Relaxed structures from a DFT study of the reaction H* + H* → H2(g) (recombinative desorption) at neighbouring atoms of two dimers in one row (Ge-H and Sn-H) on otherwise clean Ge(001)-2×1

They can include metastable forms and reference structures, such as a clean host or a free molecule. Learned potentials proposed many of the starting structures, and made any amorphous part.

A slab (Ge111H34Sn), relaxed in r2SCAN+rVV10 with the first 64 atoms held:
146
Lattice="16.001 0 0 0 16.001 0 0 0 25" pbc="T T F"
H 2 0.829 6
H 6 0.829 6
H 10.001 0.829 6
H 14.001 0.829 6
H 2 3.171 6
H 6 3.171 6
H 10.001 3.171 6
H 14.001 3.171 6
H 2 4.829 6
H 6 4.829 6
H 10.001 4.829 6
H 14.001 4.829 6
H 2 7.171 6
H 6 7.171 6
H 10.001 7.171 6
H 14.001 7.171 6
H 2 8.83 6
H 6 8.83 6
H 10.001 8.83 6
H 14.001 8.83 6
H 2 11.172 6
H 6 11.172 6
H 10.001 11.172 6
H 14.001 11.172 6
H 2 12.83 6
H 6 12.83 6
H 10.001 12.83 6
H 14.001 12.83 6
H 2 15.172 6
H 6 15.172 6
H 10.001 15.172 6
H 14.001 15.172 6
Ge 2 2 7
Ge 6 2 7
Ge 10.001 2 7
Ge 14.001 2 7
Ge 2 6 7
Ge 6 6 7
Ge 10.001 6 7
Ge 14.001 6 7
Ge 2 10.001 7
Ge 6 10.001 7
Ge 10.001 10.001 7
Ge 14.001 10.001 7
Ge 2 14.001 7
Ge 6 14.001 7
Ge 10.001 14.001 7
Ge 14.001 14.001 7
Ge 0 2 8.414
Ge 4 2 8.414
Ge 8.001 2 8.414
Ge 12.001 2 8.414
Ge 0 6 8.414
Ge 4 6 8.414
Ge 8.001 6 8.414
Ge 12.001 6 8.414
Ge 0 10.001 8.414
Ge 4 10.001 8.414
Ge 8.001 10.001 8.414
Ge 12.001 10.001 8.414
Ge 0 14.001 8.414
Ge 4 14.001 8.414
Ge 8.001 14.001 8.414
Ge 12.001 14.001 8.414
Ge 4.052 0.006 9.812
Ge 12.06 0 9.823
Ge 15.989 0.003 9.818
Ge 4.014 4.002 9.827
Ge 7.939 3.999 9.828
Ge 12.01 3.995 9.825
Ge 15.934 4.001 9.823
Ge 4.062 7.997 9.818
Ge 7.996 8.005 9.836
Ge 12.055 8.003 9.828
Ge 15.991 7.998 9.822
Ge 4.018 12 9.827
Ge 7.946 12 9.825
Ge 12.019 12 9.823
Ge 15.94 12 9.821
Ge 7.986 15.999 9.824
Ge 2.028 0.004 11.142
Ge 1.964 4.003 11.143
Ge 2.034 7.997 11.142
Ge 1.97 11.999 11.142
Ge 9.981 11.973 11.149
Ge 9.97 4.003 11.151
Ge 10.04 7.997 11.179
Ge 10.031 15.992 11.153
Ge 6.013 0.024 11.305
Ge 14.034 0.014 11.316
Ge 5.97 4.019 11.334
Ge 13.966 4.006 11.328
Ge 6.021 7.984 11.321
Ge 14.033 7.986 11.316
Ge 5.981 11.993 11.332
Ge 13.973 11.995 11.326
Ge 1.995 2.002 12.532
Ge 10.002 1.988 12.544
Ge 1.997 6.001 12.538
Ge 9.971 5.984 12.549
Ge 1.994 9.999 12.531
Ge 1.996 14.002 12.525
Ge 9.999 13.971 12.523
Ge 9.966 10.015 12.576
Ge 5.951 14.029 12.745
Ge 5.987 2.013 12.783
Ge 13.997 2.007 12.787
Ge 6.024 6.005 12.818
Ge 13.977 5.999 12.795
Ge 5.976 9.979 12.777
Ge 14.002 9.982 12.77
Ge 14.019 14.015 12.761
Ge 8.038 14.099 14.044
Ge 3.905 1.883 14.127
Ge 11.914 1.899 14.135
Ge 0.08 2.135 14.127
Ge 8.06 2.218 14.134
Ge 0.072 5.869 14.123
Ge 8.124 5.934 14.138
Ge 3.917 6.138 14.128
Ge 11.89 6.148 14.134
Ge 11.935 9.794 14.123
Ge 3.903 9.864 14.129
Ge 8.05 9.868 14.102
Ge 0.079 10.121 14.117
Ge 0.086 13.877 14.118
Ge 3.898 14.141 14.128
Ge 11.939 14.163 14.09
Ge 0.981 0.007 14.911
Ge 9.015 0.142 14.913
Ge 3.008 4.015 14.914
Ge 10.987 4.025 14.911
Ge 0.976 7.994 14.914
Ge 3.011 12 14.903
Ge 11.309 11.982 14.936
Ge 8.811 7.93 15.376
Sn 8.685 12.005 15.472
Ge 3.371 0.012 15.743
Ge 11.403 0.012 15.736
Ge 0.616 4.005 15.74
Ge 8.606 4.058 15.732
Ge 3.366 7.999 15.747
Ge 0.616 11.999 15.726
Ge 11.359 7.982 15.788
H 8.096 7.968 16.744
H 8.306 12.084 17.146

A slab (Ge111H36Sn), relaxed in r2SCAN+rVV10 with the first 64 atoms held:
148
Lattice="16.001 0 0 0 16.001 0 0 0 25" pbc="T T F"
H 2 0.829 6
H 6 0.829 6
H 10.001 0.829 6
H 14.001 0.829 6
H 2 3.171 6
H 6 3.171 6
H 10.001 3.171 6
H 14.001 3.171 6
H 2 4.829 6
H 6 4.829 6
H 10.001 4.829 6
H 14.001 4.829 6
H 2 7.171 6
H 6 7.171 6
H 10.001 7.171 6
H 14.001 7.171 6
H 2 8.83 6
H 6 8.83 6
H 10.001 8.83 6
H 14.001 8.83 6
H 2 11.172 6
H 6 11.172 6
H 10.001 11.172 6
H 14.001 11.172 6
H 2 12.83 6
H 6 12.83 6
H 10.001 12.83 6
H 14.001 12.83 6
H 2 15.172 6
H 6 15.172 6
H 10.001 15.172 6
H 14.001 15.172 6
Ge 2 2 7
Ge 6 2 7
Ge 10.001 2 7
Ge 14.001 2 7
Ge 2 6 7
Ge 6 6 7
Ge 10.001 6 7
Ge 14.001 6 7
Ge 2 10.001 7
Ge 6 10.001 7
Ge 10.001 10.001 7
Ge 14.001 10.001 7
Ge 2 14.001 7
Ge 6 14.001 7
Ge 10.001 14.001 7
Ge 14.001 14.001 7
Ge 0 2 8.414
Ge 4 2 8.414
Ge 8.001 2 8.414
Ge 12.001 2 8.414
Ge 0 6 8.414
Ge 4 6 8.414
Ge 8.001 6 8.414
Ge 12.001 6 8.414
Ge 0 10.001 8.414
Ge 4 10.001 8.414
Ge 8.001 10.001 8.414
Ge 12.001 10.001 8.414
Ge 0 14.001 8.414
Ge 4 14.001 8.414
Ge 8.001 14.001 8.414
Ge 12.001 14.001 8.414
Ge 4.018 0.001 9.825
Ge 7.947 0 9.828
Ge 12.013 0.002 9.822
Ge 15.944 0.002 9.819
Ge 4.058 3.999 9.819
Ge 7.987 3.997 9.82
Ge 12.061 3.999 9.822
Ge 15.983 4.001 9.827
Ge 4.014 7.999 9.823
Ge 7.958 8.002 9.825
Ge 12.019 7.999 9.821
Ge 15.942 7.999 9.821
Ge 4.064 12.002 9.827
Ge 7.981 12.003 9.823
Ge 12.042 12.001 9.83
Ge 15.983 12.001 9.827
Ge 1.971 0.002 11.143
Ge 2.03 4.004 11.143
Ge 10.028 4.003 11.14
Ge 1.97 8.001 11.145
Ge 2.03 12.004 11.144
Ge 9.989 8.014 11.154
Ge 10.009 12.001 11.16
Ge 9.979 15.992 11.157
Ge 5.975 -0.001 11.329
Ge 13.976 0.01 11.316
Ge 6.026 3.992 11.317
Ge 14.025 4.007 11.334
Ge 5.979 7.999 11.313
Ge 13.978 7.99 11.322
Ge 6.031 12.006 11.337
Ge 14.016 11.995 11.325
Ge 2.002 2.003 12.53
Ge 10.005 2.004 12.534
Ge 2.001 6.002 12.537
Ge 10.042 5.996 12.508
Ge 1.999 10.004 12.532
Ge 9.996 10.008 12.535
Ge 2 14.004 12.536
Ge 9.96 14.002 12.545
Ge 5.998 2.002 12.789
Ge 14.005 2.001 12.789
Ge 5.986 5.994 12.765
Ge 13.986 6 12.803
Ge 5.989 9.986 12.778
Ge 14.005 9.991 12.779
Ge 6.008 14.013 12.802
Ge 14.016 14.01 12.765
Ge 0.09 1.87 14.126
Ge 8.086 1.879 14.13
Ge 3.911 2.126 14.127
Ge 11.921 2.145 14.134
Ge 3.916 5.866 14.133
Ge 11.882 5.903 14.118
Ge 8.099 6 14.053
Ge 0.082 6.128 14.125
Ge 0.085 9.865 14.127
Ge 8.091 9.932 14.072
Ge 11.898 9.992 14.073
Ge 3.911 10.126 14.127
Ge 3.916 13.869 14.127
Ge 11.92 13.978 14.078
Ge 0.086 14.13 14.13
Ge 8.095 14.171 14.13
Ge 10.964 0.053 14.943
Ge 0.986 4.001 14.914
Ge 9.052 3.952 14.931
Ge 3.014 7.996 14.916
Ge 0.982 11.996 14.913
Ge 3.013 15.995 14.915
Ge 8.793 7.96 15.325
Ge 11.288 7.965 15.312
Ge 11.353 11.986 15.388
Sn 8.686 12.027 15.518
Ge 0.621 0.001 15.742
Ge 8.577 0.028 15.745
Ge 3.378 3.994 15.745
Ge 11.433 4.025 15.743
Ge 0.624 7.994 15.74
Ge 3.376 11.999 15.74
H 8.228 7.943 16.755
H 11.781 7.998 16.77
H 12.064 12.012 16.751
H 8.133 11.972 17.146

A slab (Ge111H34Sn), relaxed in r2SCAN+rVV10 with the first 64 atoms held:
146
Lattice="16.001 0 0 0 16.001 0 0 0 25" pbc="T T F"
H 2 0.829 6
H 6 0.829 6
H 10.001 0.829 6
H 14.001 0.829 6
H 2 3.171 6
H 6 3.171 6
H 10.001 3.171 6
H 14.001 3.171 6
H 2 4.829 6
H 6 4.829 6
H 10.001 4.829 6
H 14.001 4.829 6
H 2 7.171 6
H 6 7.171 6
H 10.001 7.171 6
H 14.001 7.171 6
H 2 8.83 6
H 6 8.83 6
H 10.001 8.83 6
H 14.001 8.83 6
H 2 11.172 6
H 6 11.172 6
H 10.001 11.172 6
H 14.001 11.172 6
H 2 12.83 6
H 6 12.83 6
H 10.001 12.83 6
H 14.001 12.83 6
H 2 15.172 6
H 6 15.172 6
H 10.001 15.172 6
H 14.001 15.172 6
Ge 2 2 7
Ge 6 2 7
Ge 10.001 2 7
Ge 14.001 2 7
Ge 2 6 7
Ge 6 6 7
Ge 10.001 6 7
Ge 14.001 6 7
Ge 2 10.001 7
Ge 6 10.001 7
Ge 10.001 10.001 7
Ge 14.001 10.001 7
Ge 2 14.001 7
Ge 6 14.001 7
Ge 10.001 14.001 7
Ge 14.001 14.001 7
Ge 0 2 8.414
Ge 4 2 8.414
Ge 8.001 2 8.414
Ge 12.001 2 8.414
Ge 0 6 8.414
Ge 4 6 8.414
Ge 8.001 6 8.414
Ge 12.001 6 8.414
Ge 0 10.001 8.414
Ge 4 10.001 8.414
Ge 8.001 10.001 8.414
Ge 12.001 10.001 8.414
Ge 0 14.001 8.414
Ge 4 14.001 8.414
Ge 8.001 14.001 8.414
Ge 12.001 14.001 8.414
Ge 4.015 -0.001 9.827
Ge 7.946 -0.001 9.831
Ge 12.012 0.004 9.825
Ge 15.937 0 9.823
Ge 4.054 3.997 9.815
Ge 7.982 4.002 9.82
Ge 12.065 4 9.819
Ge 15.987 3.999 9.82
Ge 4.012 8 9.822
Ge 7.947 8.003 9.823
Ge 12.022 8 9.819
Ge 15.941 8.001 9.82
Ge 4.067 12.003 9.824
Ge 7.994 11.998 9.835
Ge 12.054 11.999 9.833
Ge 15.989 12.003 9.824
Ge 2.028 3.998 11.142
Ge 10.03 3.995 11.133
Ge 1.968 8.001 11.145
Ge 9.984 8.023 11.142
Ge 2.035 12.004 11.142
Ge 1.967 15.998 11.144
Ge 10.034 12.011 11.182
Ge 9.978 15.99 11.161
Ge 13.969 0 11.324
Ge 6.016 3.986 11.312
Ge 14.032 3.992 11.322
Ge 5.974 8.005 11.319
Ge 13.975 8.003 11.323
Ge 6.03 12.012 11.335
Ge 14.031 12.011 11.323
Ge 5.973 15.991 11.332
Ge 1.996 1.999 12.53
Ge 10.004 2.011 12.532
Ge 1.995 5.999 12.531
Ge 10.001 6.009 12.497
Ge 1.996 10.003 12.531
Ge 1.997 14 12.539
Ge 9.968 9.988 12.564
Ge 9.963 14.014 12.576
Ge 5.988 1.997 12.785
Ge 13.995 1.997 12.788
Ge 5.958 5.988 12.753
Ge 14.013 5.994 12.769
Ge 5.978 10.001 12.78
Ge 14.001 10.007 12.776
Ge 6.016 14.006 12.815
Ge 13.979 14.009 12.79
Ge 8.057 5.971 14.047
Ge 8.073 1.848 14.12
Ge 0.081 1.866 14.124
Ge 3.904 2.125 14.126
Ge 11.908 2.11 14.127
Ge 11.92 5.848 14.086
Ge 3.9 5.868 14.132
Ge 0.084 6.126 14.124
Ge 0.08 9.876 14.119
Ge 8.058 10.005 14.103
Ge 3.904 10.135 14.131
Ge 11.93 10.2 14.127
Ge 3.916 13.868 14.13
Ge 11.906 13.857 14.147
Ge 0.071 14.131 14.122
Ge 8.098 14.123 14.151
Ge 9.017 3.925 14.925
Ge 0.98 3.995 14.913
Ge 3.007 8.005 14.911
Ge 11.202 8.02 14.898
Ge 0.977 12.006 14.909
Ge 3.007 15.993 14.914
Ge 10.986 15.983 14.909
Ge 8.729 7.97 15.263
Sn 8.844 12.034 15.576
Ge 8.604 0.007 15.727
Ge 3.371 3.994 15.744
Ge 11.408 3.998 15.74
Ge 0.614 8.002 15.733
Ge 3.368 12.004 15.747
Ge 0.616 15.997 15.738
Ge 11.587 12.015 15.834
H 8.397 7.923 16.763
H 8.019 11.977 17.094
